Relaxed structures: P4/nmm Bi2OS2(001) on Fm-3m CaS(100)

1 cell of Bi2OS2(001) on 1 of CaS(100), with [010] along [011]; the film is strained by +1.7% and +1.7% in the plane and −1.1% along its normal. The learned potential PET-MAD placed the film on the substrate, for up to three pairs of terminations. DFT then relaxed up to 6 Å on each side of the interface, with the rest of the substrate held and the rest of the film rigid, and the same atoms of each slab alone.

The interface (8 Bi, 7 Ca, 4 O and 15 S atoms), relaxed in r2SCAN+rVV10:
34
Lattice="4.0193 0 0 0 4.0193 0 0 0 57.6" pbc="T T F"
S 2.013 2.008 6.591
Ca 0.003 4.017 6.673
Ca 2.012 2.009 9.431
S 0.001 4.019 9.466
Ca 0 0 12.289
S 2.01 2.01 12.289
S 0 0 15.131
Ca 2.01 2.01 15.131
Ca 0 0 17.973
S 2.01 2.01 17.973
S 0 0.002 20.815
Ca 2.01 2.012 20.811
Ca 0 0.004 23.638
S 2.01 2.013 23.668
S 4.018 0.004 26.557
Bi 2.028 2.015 26.861
S 2.028 2.015 29.377
Bi 0.015 0.007 30.703
O 2.026 0.005 31.935
O 0.019 2.016 31.933
Bi 2.027 2.015 33.166
S 0.021 0.006 34.494
Bi 0.024 0.007 36.994
S 2.026 2.022 37.312
S 0.011 0.005 40.321
Bi 2.025 2.011 40.637
S 2.026 2.014 43.137
Bi 0.015 0.007 44.467
O 2.026 0.005 45.699
O 0.019 2.016 45.697
Bi 2.027 2.015 46.929
S 0.021 0.007 48.23
Bi 0.014 4.018 50.708
S 2.023 2.028 50.989

The strained slab of P4/nmm Bi2OS2(001) alone (8 Bi, 4 O and 8 S atoms), relaxed in r2SCAN+rVV10:
20
Lattice="4.0193 0 0 0 4.0193 0 0 0 38.4" pbc="T T F"
S 0.137 3.991 7.024
Bi 1.96 2.028 7.306
S 2.029 2.02 9.785
Bi 0.018 0.007 11.09
O 2.029 0.005 12.321
O 0.022 2.016 12.319
Bi 2.03 2.016 13.552
S 0.024 0.007 14.881
Bi 0.027 0.007 17.381
S 2.029 2.023 17.698
S 0.014 0.005 20.708
Bi 2.028 2.011 21.024
S 2.029 2.015 23.524
Bi 0.018 0.007 24.854
O 2.029 0.005 26.085
O 0.022 2.016 26.083
Bi 2.03 2.016 27.316
S 0.024 0.007 28.617
Bi 0.017 4.018 31.095
S 2.026 2.029 31.376
